Relaxed crystal structures

MnSnSi2O6 (C2/c), relaxed in r2SCAN+U:
{"group": "C2/c", "cell": {"a": 10.329, "b": 9.133, "c": 5.403, "beta": 105.35}, "sites": [["Mn", "4e", 0, 0.895, 0.25], ["Sn", "4e", 0, 0.2935, 0.25], ["Si", "8f", 0.2746, 0.0914, 0.2352], ["O", "8f", 0.1097, 0.1018, 0.1535], ["O", "8f", 0.3577, 0.2399, 0.3193], ["O", "8f", 0.3141, 0.0192, 0.9861]]}

Mn15Si17O48 (P1), relaxed in r2SCAN+U:
{"group": "P1", "cell": {"a": 9.613, "b": 10.711, "c": 10.732, "alpha": 59.46, "beta": 102.84, "gamma": 96.88}, "sites": [["Si", "1a", 0.23, 0.5214, 0.2481], ["Mn", "1a", 0.2557, 0.0296, 0.2481], ["Mn", "1a", 0.2542, 0.0201, 0.7401], ["Mn", "1a", 0.7363, 0.5091, 0.2447], ["Mn", "1a", 0.7493, 0.5206, 0.7487], ["Mn", "1a", 0.7543, 1.0002, 0.2537], ["Mn", "1a", 0.7489, 0.9987, 0.7611], ["Mn", "1a", 0.252, 0.4927, 0.7617], ["Mn", "1a", 0.2524, 0.6667, 0.431], ["Mn", "1a", 0.2693, 0.6428, 0.9459], ["Mn", "1a", 0.753, 0.146, 0.4343], ["Mn", "1a", 0.7526, 0.1618, 0.925], ["Mn", "1a", 0.7591, 0.3564, 0.0808], ["Mn", "1a", 0.7517, 0.3594, 0.5764], ["Mn", "1a", 0.2479, 0.8777, 0.0646], ["Mn", "1a", 0.255, 0.8555, 0.5837], ["Si", "1a", 0.0522, 0.1656, 0.3168], ["Si", "1a", 0.0505, 0.1828, 0.801], ["Si", "1a", 0.9533, 0.6731, 0.0381], ["Si", "1a", 0.9532, 0.6728, 0.5329], ["Si", "1a", 0.9564, 0.85, 0.1946], ["Si", "1a", 0.9584, 0.8413, 0.7011], ["Si", "1a", 0.0482, 0.3477, 0.4676], ["Si", "1a", 0.0529, 0.3429, 0.9772], ["Si", "1a", 0.4564, 0.1731, 0.031], ["Si", "1a", 0.4563, 0.1757, 0.5261], ["Si", "1a", 0.5361, 0.6577, 0.3058], ["Si", "1a", 0.5497, 0.6685, 0.8103], ["Si", "1a", 0.547, 0.8347, 0.4713], ["Si", "1a", 0.5464, 0.8445, 0.9699], ["Si", "1a", 0.467, 0.3465, 0.1921], ["Si", "1a", 0.4532, 0.345, 0.693], ["O", "1a", 0.0995, 0.2328, 0.4288], ["O", "1a", 0.1067, 0.2516, 0.9099], ["O", "1a", 0.9008, 0.7492, 0.3529], ["O", "1a", 0.9093, 0.7348, 0.8617], ["O", "1a", 0.8998, 0.7808, 0.0852], ["O", "1a", 0.9024, 0.7719, 0.5924], ["O", "1a", 0.1066, 0.2561, 0.1567], ["O", "1a", 0.1038, 0.2937, 0.6432], ["O", "1a", 0.13, 0.6708, 0.0846], ["O", "1a", 0.1258, 0.6626, 0.5697], ["O", "1a", 0.8794, 0.1635, 0.2829], ["O", "1a", 0.8779, 0.172, 0.7761], ["O", "1a", 0.877, 0.3556, 0.435], ["O", "1a", 0.8801, 0.3506, 0.9398], ["O", "1a", 0.1297, 0.8538, 0.2244], ["O", "1a", 0.1307, 0.8467, 0.7304], ["O", "1a", 0.1281, 0.0122, 0.3894], ["O", "1a", 0.1293, 0.0319, 0.8664], ["O", "1a", 0.8787, 0.5192, 0.1227], ["O", "1a", 0.8714, 0.5215, 0.6129], ["O", "1a", 0.8808, 1.0033, 0.1221], ["O", "1a", 0.8766, 0.9908, 0.6348], ["O", "1a", 0.1281, 0.5048, 0.3743], ["O", "1a", 0.1339, 0.496, 0.9012], ["O", "1a", 0.358, 0.6508, 0.2745], ["O", "1a", 0.3767, 0.6669, 0.7767], ["O", "1a", 0.6291, 0.1691, 0.0642], ["O", "1a", 0.6299, 0.1685, 0.5673], ["O", "1a", 0.6399, 0.3244, 0.2375], ["O", "1a", 0.6264, 0.3512, 0.725], ["O", "1a", 0.3747, 0.8489, 0.4384], ["O", "1a", 0.3732, 0.8474, 0.9372], ["O", "1a", 0.3793, 0.0186, 0.1163], ["O", "1a", 0.3812, 0.0199, 0.6106], ["O", "1a", 0.6141, 0.506, 0.381], ["O", "1a", 0.629, 0.516, 0.889], ["O", "1a", 0.6318, 0.984, 0.3923], ["O", "1a", 0.6247, 0.9992, 0.8961], ["O", "1a", 0.4378, 0.5161, 0.1002], ["O", "1a", 0.3744, 0.4974, 0.6216], ["O", "1a", 0.4008, 0.2706, 0.0894], ["O", "1a", 0.4004, 0.2695, 0.59], ["O", "1a", 0.5949, 0.7607, 0.1506], ["O", "1a", 0.6051, 0.7556, 0.6502], ["O", "1a", 0.5833, 0.731, 0.4103], ["O", "1a", 0.6057, 0.7607, 0.8975], ["O", "1a", 0.4075, 0.2437, 0.3477], ["O", "1a", 0.399, 0.2449, 0.8524]]}

NaCa3Mn4HSi8O23 (P1), relaxed in r2SCAN+U:
{"group": "P1", "cell": {"a": 9.96, "b": 10.561, "c": 10.55, "alpha": 59.68, "beta": 105.22, "gamma": 97.82}, "sites": [["Na", "1a", 0.0192, 0.283, 0.0065], ["Mn", "1a", 0.0025, 0.8939, 0.1941], ["Mn", "1a", 0.0045, 0.8908, 0.6925], ["Mn", "1a", 0.0022, 0.0843, 0.3413], ["Mn", "1a", 0.0199, 0.0657, 0.8582], ["Mn", "1a", 0.4911, 0.3881, 0.4462], ["Mn", "1a", 0.5068, 0.3845, 0.9435], ["Mn", "1a", 0.5055, 0.5737, 0.1041], ["Mn", "1a", 0.4926, 0.5939, 0.5972], ["Ca", "1a", 0.0131, 0.2856, 0.4951], ["Ca", "1a", 0.0034, 0.681, 0.0499], ["Ca", "1a", 0.0105, 0.6873, 0.548], ["Ca", "1a", 0.5109, 0.7897, 0.2428], ["Ca", "1a", 0.5009, 0.7879, 0.7541], ["Ca", "1a", 0.5001, 0.1834, 0.301], ["Na", "1a", 0.4772, 0.1706, 0.8145], ["Si", "1a", 0.2926, 0.0743, 0.0962], ["Si", "1a", 0.2919, 0.0785, 0.5976], ["Si", "1a", 0.7167, 0.0798, 0.1006], ["Si", "1a", 0.7164, 0.0808, 0.6099], ["Si", "1a", 0.7162, 0.899, 0.4456], ["Si", "1a", 0.7169, 0.8902, 0.9526], ["Si", "1a", 0.2909, 0.899, 0.4376], ["Si", "1a", 0.2956, 0.888, 0.9401], ["Si", "1a", 0.7906, 0.5735, 0.351], ["Si", "1a", 0.7912, 0.5764, 0.8509], ["Si", "1a", 0.2159, 0.5792, 0.3571], ["Si", "1a", 0.2168, 0.5769, 0.8598], ["Si", "1a", 0.2156, 0.393, 0.2003], ["Si", "1a", 0.2168, 0.3967, 0.6997], ["Si", "1a", 0.79, 0.3901, 0.193], ["Si", "1a", 0.7907, 0.3981, 0.6913], ["O", "1a", 0.1262, 0.0731, 0.0526], ["O", "1a", 0.1245, 0.0753, 0.5569], ["O", "1a", 0.8832, 0.0778, 0.1431], ["O", "1a", 0.8838, 0.0882, 0.6539], ["O", "1a", 0.883, 0.8927, 0.49], ["O", "1a", 0.8846, 0.8946, 0.9895], ["O", "1a", 0.1245, 0.895, 0.3963], ["O", "1a", 0.128, 0.8857, 0.8989], ["O", "1a", 0.6238, 0.5709, 0.3154], ["O", "1a", 0.6244, 0.5788, 0.801], ["O", "1a", 0.3839, 0.5797, 0.4017], ["O", "1a", 0.3841, 0.5762, 0.9008], ["O", "1a", 0.3835, 0.3928, 0.2441], ["O", "1a", 0.3835, 0.4017, 0.7345], ["O", "1a", 0.6233, 0.3862, 0.1507], ["H", "1a", 0.6352, 0.4015, 0.6495], ["O", "1a", 0.3704, 0.2256, 0.0646], ["O", "1a", 0.3608, 0.2327, 0.5672], ["O", "1a", 0.6372, 0.2331, 0.4963], ["O", "1a", 0.6458, 0.2323, 0.9733], ["O", "1a", 0.6368, 0.7467, 0.4802], ["O", "1a", 0.6461, 0.7347, 0.9877], ["O", "1a", 0.3719, 0.7371, 0.0619], ["O", "1a", 0.3633, 0.7466, 0.5634], ["O", "1a", 0.8673, 0.7249, 0.3192], ["O", "1a", 0.8684, 0.7289, 0.8131], ["O", "1a", 0.1407, 0.7306, 0.2354], ["O", "1a", 0.1425, 0.7298, 0.7377], ["O", "1a", 0.1469, 0.2382, 0.2388], ["O", "1a", 0.1361, 0.2456, 0.7325], ["O", "1a", 0.8667, 0.2388, 0.313], ["H", "1a", 0.8418, 0.2456, 0.7945], ["O", "1a", 0.3537, 0.0105, 0.5106], ["O", "1a", 0.3528, -0.0031, 1.0174], ["O", "1a", 0.6558, 0.0081, 0.2587], ["O", "1a", 0.6567, -0.0044, 0.7664], ["O", "1a", 0.6572, 0.958, 0.0392], ["O", "1a", 0.6594, 0.978, 0.5252], ["O", "1a", 0.3533, 0.9668, 0.2838], ["O", "1a", 0.3523, 0.9603, 0.7821], ["O", "1a", 0.8507, 0.4969, 0.273], ["O", "1a", 0.8522, 0.495, 0.7747], ["O", "1a", 0.1535, 0.5055, 0.5125], ["O", "1a", 0.1573, 0.5072, 1.016], ["O", "1a", 0.1563, 0.4674, 0.2836], ["O", "1a", 0.1557, 0.4712, 0.7795], ["O", "1a", 0.8494, 0.4739, 0.0366], ["O", "1a", 0.8515, 0.4638, 0.54]]}

Na2Ca6Mn8Si15H3O42(BO3) (P1), relaxed in r2SCAN+U:
{"group": "P1", "cell": {"a": 9.93, "b": 10.615, "c": 10.616, "alpha": 59.35, "beta": 106, "gamma": 98.47}, "sites": [["Na", "1a", 0.0228, 0.2752, 0.013], ["Na", "1a", 0.472, 0.1729, 0.8163], ["Mn", "1a", 0.0031, 0.8918, 0.193], ["Mn", "1a", -0.0042, 0.8834, 0.6958], ["Mn", "1a", 0.0013, 0.0844, 0.3423], ["Mn", "1a", 0.0207, 0.0673, 0.8553], ["Mn", "1a", 0.4913, 0.3858, 0.4494], ["Mn", "1a", 0.5147, 0.3859, 0.9449], ["Mn", "1a", 0.5033, 0.5744, 0.1039], ["Mn", "1a", 0.5004, 0.5981, 0.6039], ["Ca", "1a", 0.0146, 0.2846, 0.4928], ["Ca", "1a", 0.0032, 0.6801, 0.0479], ["Ca", "1a", 0.0137, 0.6906, 0.5425], ["Ca", "1a", 0.5117, 0.7859, 0.2441], ["Ca", "1a", 0.4978, 0.7879, 0.7562], ["Ca", "1a", 0.4967, 0.1864, 0.2997], ["Si", "1a", 0.792, 0.3881, 0.6895], ["Si", "1a", 0.2944, 0.0737, 0.096], ["Si", "1a", 0.2904, 0.0762, 0.5992], ["Si", "1a", 0.7177, 0.0791, 0.0992], ["Si", "1a", 0.7154, 0.0793, 0.6081], ["Si", "1a", 0.7151, 0.8997, 0.4436], ["Si", "1a", 0.7165, 0.8912, 0.9511], ["Si", "1a", 0.292, 0.9004, 0.4375], ["Si", "1a", 0.2941, 0.8869, 0.9407], ["Si", "1a", 0.7907, 0.5725, 0.351], ["Si", "1a", 0.2176, 0.5788, 0.3581], ["Si", "1a", 0.2131, 0.574, 0.8612], ["Si", "1a", 0.2151, 0.3922, 0.2023], ["Si", "1a", 0.2179, 0.3988, 0.6992], ["Si", "1a", 0.788, 0.3978, 0.1871], ["B", "1a", 0.7688, 0.6078, 0.8753], ["H", "1a", 0.636, 0.3988, 0.65], ["H", "1a", 0.835, 0.2326, 0.7899], ["H", "1a", 0.8534, 0.4693, 0.772], ["O", "1a", 0.1268, 0.0721, 0.0513], ["O", "1a", 0.122, 0.071, 0.5586], ["O", "1a", 0.8853, 0.0752, 0.1443], ["O", "1a", 0.8841, 0.0864, 0.6519], ["O", "1a", 0.883, 0.8928, 0.49], ["O", "1a", 0.8852, 0.8959, 0.988], ["O", "1a", 0.1245, 0.8965, 0.3938], ["O", "1a", 0.1253, 0.886, 0.8966], ["O", "1a", 0.6229, 0.5684, 0.3169], ["O", "1a", 0.634, 0.585, 0.8122], ["O", "1a", 0.3865, 0.5784, 0.406], ["O", "1a", 0.3812, 0.5763, 0.9013], ["O", "1a", 0.3838, 0.3944, 0.2454], ["O", "1a", 0.3859, 0.4074, 0.7351], ["O", "1a", 0.6202, 0.3864, 0.1529], ["O", "1a", 0.3725, 0.2257, 0.0615], ["O", "1a", 0.3589, 0.2311, 0.5685], ["O", "1a", 0.6376, 0.2325, 0.4973], ["O", "1a", 0.6484, 0.2325, 0.9725], ["O", "1a", 0.6363, 0.7467, 0.4796], ["O", "1a", 0.6444, 0.7353, 0.9903], ["O", "1a", 0.3682, 0.735, 0.0629], ["O", "1a", 0.3631, 0.7472, 0.5636], ["O", "1a", 0.8656, 0.7252, 0.3185], ["O", "1a", 0.8507, 0.7258, 0.815], ["O", "1a", 0.1419, 0.7299, 0.2354], ["O", "1a", 0.1347, 0.7252, 0.7407], ["O", "1a", 0.1504, 0.2352, 0.2436], ["O", "1a", 0.1395, 0.2461, 0.732], ["O", "1a", 0.8706, 0.2485, 0.2999], ["O", "1a", 0.3538, 0.009, 0.514], ["O", "1a", 0.3529, 0.9939, 0.0199], ["O", "1a", 0.6562, 0.0053, 0.256], ["O", "1a", 0.656, 0.9917, 0.7639], ["O", "1a", 0.6567, 0.961, 0.0339], ["O", "1a", 0.658, 0.982, 0.518], ["O", "1a", 0.3547, 0.97, 0.2847], ["O", "1a", 0.3519, 0.9591, 0.7843], ["O", "1a", 0.8509, 0.4972, 0.2747], ["O", "1a", 0.1537, 0.5058, 0.5117], ["O", "1a", 0.1541, 0.5017, 0.017], ["O", "1a", 0.1566, 0.4675, 0.2835], ["O", "1a", 0.1524, 0.4709, 0.7775], ["O", "1a", 0.8362, 0.4972, 0.0263], ["O", "1a", 0.8544, 0.462, 0.5391]]}

Na2Ca6Mn8Si15H3O42(BO3) (P1), relaxed in r2SCAN+U:
{"group": "P1", "cell": {"a": 9.929, "b": 10.528, "c": 10.484, "alpha": 59.85, "beta": 104.87, "gamma": 97.52}, "sites": [["Na", "1a", 0.014, 0.2928, -0.0078], ["Na", "1a", 0.4782, 0.1666, 0.8108], ["Mn", "1a", 0.006, 0.8899, 0.198], ["Mn", "1a", 0.0031, 0.8928, 0.6922], ["Mn", "1a", 0.0086, 0.086, 0.3427], ["Mn", "1a", 0.0171, 0.07, 0.8585], ["Mn", "1a", 0.4991, 0.3883, 0.451], ["Mn", "1a", 0.4922, 0.4028, 0.9398], ["Mn", "1a", 0.5072, 0.577, 0.1065], ["Mn", "1a", 0.5007, 0.5853, 0.599], ["Ca", "1a", 0.0054, 0.2897, 0.4976], ["Ca", "1a", -0.0003, 0.6794, 0.0487], ["Ca", "1a", -0.0027, 0.6778, 0.555], ["Ca", "1a", 0.5037, 0.7876, 0.2471], ["Ca", "1a", 0.5073, 0.7907, 0.7484], ["Ca", "1a", 0.4976, 0.1825, 0.3035], ["Si", "1a", 0.7207, 0.0717, 0.1119], ["Si", "1a", 0.2932, 0.0746, 0.096], ["Si", "1a", 0.292, 0.0782, 0.5971], ["Si", "1a", 0.7165, 0.0837, 0.6094], ["Si", "1a", 0.7166, 0.8973, 0.4507], ["Si", "1a", 0.716, 0.8943, 0.9505], ["Si", "1a", 0.2909, 0.8931, 0.44], ["Si", "1a", 0.2932, 0.8875, 0.9398], ["Si", "1a", 0.7902, 0.5723, 0.356], ["Si", "1a", 0.7942, 0.5717, 0.8429], ["Si", "1a", 0.2158, 0.5761, 0.3591], ["Si", "1a", 0.2154, 0.5807, 0.8592], ["Si", "1a", 0.217, 0.3929, 0.2007], ["Si", "1a", 0.2193, 0.3943, 0.7028], ["Si", "1a", 0.7913, 0.3906, 0.1897], ["B", "1a", 0.7979, 0.4131, 0.6802], ["H", "1a", 0.6647, 0.4157, 0.6465], ["H", "1a", 0.8332, 0.2826, 0.7697], ["H", "1a", 0.6526, 0.2178, 1.0014], ["O", "1a", 0.1269, 0.0752, 0.0537], ["O", "1a", 0.1244, 0.0797, 0.555], ["O", "1a", 0.8847, 0.0817, 0.1414], ["O", "1a", 0.8837, 0.0869, 0.6551], ["O", "1a", 0.883, 0.8957, 0.4891], ["O", "1a", 0.8832, 0.8972, 0.9898], ["O", "1a", 0.1243, 0.8892, 0.4], ["O", "1a", 0.1255, 0.8866, 0.8993], ["O", "1a", 0.6225, 0.5734, 0.3142], ["O", "1a", 0.6254, 0.5689, 0.805], ["O", "1a", 0.3839, 0.5771, 0.4028], ["O", "1a", 0.3836, 0.5838, 0.8992], ["O", "1a", 0.3851, 0.3945, 0.2435], ["O", "1a", 0.3874, 0.3951, 0.7405], ["O", "1a", 0.6237, 0.3844, 0.145], ["O", "1a", 0.3781, 0.2232, 0.0644], ["O", "1a", 0.3661, 0.2302, 0.5673], ["O", "1a", 0.6387, 0.2346, 0.4888], ["O", "1a", 0.6374, 0.7468, 0.481], ["O", "1a", 0.6434, 0.7401, 0.9851], ["O", "1a", 0.3692, 0.7367, 0.0636], ["O", "1a", 0.3686, 0.7426, 0.5635], ["O", "1a", 0.8641, 0.7278, 0.3156], ["O", "1a", 0.8644, 0.7272, 0.8113], ["O", "1a", 0.1409, 0.7275, 0.2353], ["O", "1a", 0.1393, 0.7312, 0.7353], ["O", "1a", 0.1507, 0.2383, 0.2327], ["O", "1a", 0.1394, 0.2433, 0.7348], ["O", "1a", 0.8678, 0.2393, 0.312], ["O", "1a", 0.353, 0.0069, 0.5112], ["O", "1a", 0.353, 0.9978, 0.0156], ["O", "1a", 0.6548, 0.0084, 0.2625], ["O", "1a", 0.6547, 1.0027, 0.7653], ["O", "1a", 0.6537, 0.9681, 0.0333], ["O", "1a", 0.658, 0.974, 0.5318], ["O", "1a", 0.3532, 0.9648, 0.2835], ["O", "1a", 0.3509, 0.9587, 0.7818], ["O", "1a", 0.8476, 0.4995, 0.2687], ["O", "1a", 0.8537, 0.5034, 0.756], ["O", "1a", 0.156, 0.5044, 0.5163], ["O", "1a", 0.1578, 0.5119, 0.0169], ["O", "1a", 0.1554, 0.4621, 0.2883], ["O", "1a", 0.1616, 0.4683, 0.7861], ["O", "1a", 0.8511, 0.4672, 0.0321], ["O", "1a", 0.8526, 0.4669, 0.5417]]}

Ca7Mn8Si17O48 (P1), relaxed in r2SCAN+U:
{"group": "P1", "cell": {"a": 10.01, "b": 10.572, "c": 10.578, "alpha": 60.02, "beta": 105.1, "gamma": 97.86}, "sites": [["Si", "1a", 0.0125, 0.8645, 0.7147], ["Mn", "1a", -0.0062, 0.9194, 0.1656], ["Mn", "1a", -0.0055, 0.2708, 0.484], ["Mn", "1a", -0.0083, 0.0875, 0.3407], ["Mn", "1a", -0.0168, 0.1112, 0.8116], ["Mn", "1a", 0.4938, 0.4156, 0.414], ["Mn", "1a", 0.4933, 0.4118, 0.9141], ["Mn", "1a", 0.4996, 0.596, 0.0729], ["Mn", "1a", 0.4915, 0.601, 0.5728], ["Ca", "1a", -0.0092, 0.3036, 0.9768], ["Ca", "1a", -0.0251, 0.694, 0.0515], ["Ca", "1a", -0.0069, 0.7042, 0.5117], ["Ca", "1a", 0.4924, 0.8071, 0.217], ["Ca", "1a", 0.4959, 0.8108, 0.7169], ["Ca", "1a", 0.484, 0.2027, 0.2652], ["Ca", "1a", 0.4989, 0.2064, 0.772], ["Si", "1a", 0.2759, 0.0952, 0.0624], ["Si", "1a", 0.2878, 0.1055, 0.5622], ["Si", "1a", 0.7045, 0.0996, 0.0799], ["Si", "1a", 0.6996, 0.1071, 0.5719], ["Si", "1a", 0.7021, 0.9134, 0.4168], ["Si", "1a", 0.7062, 0.9193, 0.9174], ["Si", "1a", 0.2816, 0.9154, 0.4082], ["Si", "1a", 0.2825, 0.9018, 0.9098], ["Si", "1a", 0.7815, 0.596, 0.318], ["Si", "1a", 0.7893, 0.5932, 0.8259], ["Si", "1a", 0.2075, 0.6011, 0.3268], ["Si", "1a", 0.2052, 0.588, 0.8336], ["Si", "1a", 0.2041, 0.4104, 0.1731], ["Si", "1a", 0.2034, 0.4164, 0.6629], ["Si", "1a", 0.7803, 0.4059, 0.1673], ["Si", "1a", 0.7813, 0.4179, 0.6608], ["O", "1a", 0.1097, 0.1005, 0.0177], ["O", "1a", 0.1272, 0.1327, 0.5002], ["O", "1a", 0.8703, 0.0995, 0.1242], ["O", "1a", 0.8603, 0.1369, 0.6112], ["O", "1a", 0.8636, 0.8997, 0.4437], ["O", "1a", 0.8728, 0.9224, 0.957], ["O", "1a", 0.1158, 0.9119, 0.3709], ["O", "1a", 0.1166, 0.8673, 0.8827], ["O", "1a", 0.6155, 0.6007, 0.2742], ["O", "1a", 0.6245, 0.609, 0.7765], ["O", "1a", 0.3736, 0.6008, 0.3683], ["O", "1a", 0.3707, 0.6006, 0.8656], ["O", "1a", 0.3705, 0.4116, 0.212], ["O", "1a", 0.3701, 0.412, 0.7119], ["O", "1a", 0.6139, 0.4065, 0.1196], ["O", "1a", 0.6153, 0.4165, 0.6203], ["O", "1a", 0.3554, 0.2456, 0.0291], ["O", "1a", 0.3752, 0.2468, 0.5475], ["O", "1a", 0.6129, 0.2485, 0.4477], ["O", "1a", 0.6319, 0.2521, 0.9587], ["O", "1a", 0.6165, 0.7664, 0.4472], ["O", "1a", 0.6383, 0.7637, 0.9499], ["O", "1a", 0.3721, 0.7613, 0.0278], ["O", "1a", 0.3564, 0.7651, 0.5316], ["O", "1a", 0.8631, 0.7463, 0.2771], ["O", "1a", 0.8869, 0.7352, 0.8078], ["O", "1a", 0.1349, 0.7545, 0.2082], ["O", "1a", 0.1191, 0.7392, 0.7203], ["O", "1a", 0.1283, 0.259, 0.203], ["O", "1a", 0.1222, 0.268, 0.686], ["O", "1a", 0.8591, 0.2588, 0.2922], ["O", "1a", 0.8544, 0.2675, 0.7856], ["O", "1a", 0.3451, 0.0283, 0.4805], ["O", "1a", 0.3285, 0.0171, 0.9798], ["O", "1a", 0.6374, 0.0273, 0.2314], ["O", "1a", 0.642, 0.0271, 0.7322], ["O", "1a", 0.6448, 0.9906, 0.0013], ["O", "1a", 0.6549, 0.9861, 0.5077], ["O", "1a", 0.3363, 0.9881, 0.2486], ["O", "1a", 0.3316, 0.9825, 0.7477], ["O", "1a", 0.8367, 0.5227, 0.2335], ["O", "1a", 0.845, 0.5281, 0.7363], ["O", "1a", 0.1486, 0.5343, 0.4816], ["O", "1a", 0.1457, 0.5136, 0.9866], ["O", "1a", 0.1465, 0.4939, 0.2476], ["O", "1a", 0.1446, 0.4881, 0.7484], ["O", "1a", 0.8418, 0.48, 0.0106], ["O", "1a", 0.8391, 0.4957, 0.5039]]}

Ca8Mn7Si17O48 (P1), relaxed in r2SCAN+U:
{"group": "P1", "cell": {"a": 10.003, "b": 10.582, "c": 10.562, "alpha": 60.11, "beta": 104.73, "gamma": 97.61}, "sites": [["Si", "1a", 0.0125, 0.8645, 0.7147], ["Mn", "1a", -0.007, 0.916, 0.1704], ["Ca", "1a", -0.005, 0.3083, 0.4687], ["Mn", "1a", -0.0099, 0.0835, 0.3516], ["Mn", "1a", -0.0151, 0.1074, 0.8142], ["Mn", "1a", 0.4947, 0.4102, 0.419], ["Mn", "1a", 0.4934, 0.4089, 0.9182], ["Mn", "1a", 0.4977, 0.5969, 0.0745], ["Mn", "1a", 0.4923, 0.6011, 0.5753], ["Ca", "1a", -0.0101, 0.2978, 0.9837], ["Ca", "1a", -0.0246, 0.6927, 0.0532], ["Ca", "1a", -0.0069, 0.7014, 0.5164], ["Ca", "1a", 0.4899, 0.8059, 0.2189], ["Ca", "1a", 0.4956, 0.8106, 0.719], ["Ca", "1a", 0.4844, 0.2, 0.2686], ["Ca", "1a", 0.5002, 0.2039, 0.7762], ["Si", "1a", 0.2747, 0.0928, 0.0662], ["Si", "1a", 0.2861, 0.1043, 0.5657], ["Si", "1a", 0.7049, 0.0969, 0.0844], ["Si", "1a", 0.7025, 0.1046, 0.5756], ["Si", "1a", 0.7005, 0.911, 0.4193], ["Si", "1a", 0.7064, 0.9177, 0.9206], ["Si", "1a", 0.2803, 0.9138, 0.412], ["Si", "1a", 0.2807, 0.9011, 0.9123], ["Si", "1a", 0.7803, 0.5917, 0.3203], ["Si", "1a", 0.7891, 0.5943, 0.8245], ["Si", "1a", 0.2084, 0.5956, 0.333], ["Si", "1a", 0.2064, 0.5872, 0.8389], ["Si", "1a", 0.2042, 0.4065, 0.1777], ["Si", "1a", 0.2085, 0.4112, 0.6746], ["Si", "1a", 0.7759, 0.4027, 0.1642], ["Si", "1a", 0.7823, 0.415, 0.6637], ["O", "1a", 0.1088, 0.0953, 0.0244], ["O", "1a", 0.1266, 0.1347, 0.5045], ["O", "1a", 0.8703, 0.0936, 0.1291], ["O", "1a", 0.8626, 0.1353, 0.6133], ["O", "1a", 0.8613, 0.8945, 0.4456], ["O", "1a", 0.8728, 0.9194, 0.961], ["O", "1a", 0.1146, 0.9096, 0.3756], ["O", "1a", 0.1142, 0.8701, 0.8832], ["O", "1a", 0.615, 0.5977, 0.2772], ["O", "1a", 0.6246, 0.6098, 0.7763], ["O", "1a", 0.3739, 0.5967, 0.3728], ["O", "1a", 0.3716, 0.5993, 0.8702], ["O", "1a", 0.3703, 0.4089, 0.2167], ["O", "1a", 0.3749, 0.4134, 0.7161], ["O", "1a", 0.6101, 0.4089, 0.1184], ["O", "1a", 0.6166, 0.4143, 0.6229], ["O", "1a", 0.3539, 0.2432, 0.0324], ["O", "1a", 0.376, 0.2438, 0.5527], ["O", "1a", 0.6147, 0.2452, 0.4506], ["O", "1a", 0.6336, 0.2498, 0.9631], ["O", "1a", 0.6142, 0.7652, 0.4479], ["O", "1a", 0.6377, 0.7626, 0.953], ["O", "1a", 0.3676, 0.7588, 0.031], ["O", "1a", 0.3545, 0.7633, 0.535], ["O", "1a", 0.8646, 0.7394, 0.2814], ["O", "1a", 0.8871, 0.7349, 0.8089], ["O", "1a", 0.1338, 0.7475, 0.2159], ["O", "1a", 0.1205, 0.7378, 0.7252], ["O", "1a", 0.128, 0.2561, 0.2071], ["O", "1a", 0.1329, 0.2599, 0.7076], ["O", "1a", 0.8497, 0.253, 0.2837], ["O", "1a", 0.8565, 0.2663, 0.7894], ["O", "1a", 0.344, 0.0268, 0.4836], ["O", "1a", 0.3288, 0.0141, 0.9845], ["O", "1a", 0.6358, 0.0254, 0.2349], ["O", "1a", 0.6431, 0.026, 0.7358], ["O", "1a", 0.6443, 0.9884, 0.0052], ["O", "1a", 0.6556, 0.9823, 0.5129], ["O", "1a", 0.3357, 0.9857, 0.2523], ["O", "1a", 0.3312, 0.9802, 0.751], ["O", "1a", 0.837, 0.5134, 0.2393], ["O", "1a", 0.8448, 0.53, 0.7331], ["O", "1a", 0.1483, 0.5204, 0.4896], ["O", "1a", 0.146, 0.5127, 0.9921], ["O", "1a", 0.1449, 0.4865, 0.2562], ["O", "1a", 0.147, 0.4889, 0.7526], ["O", "1a", 0.8399, 0.4805, 0.0088], ["O", "1a", 0.8407, 0.4873, 0.5059]]}
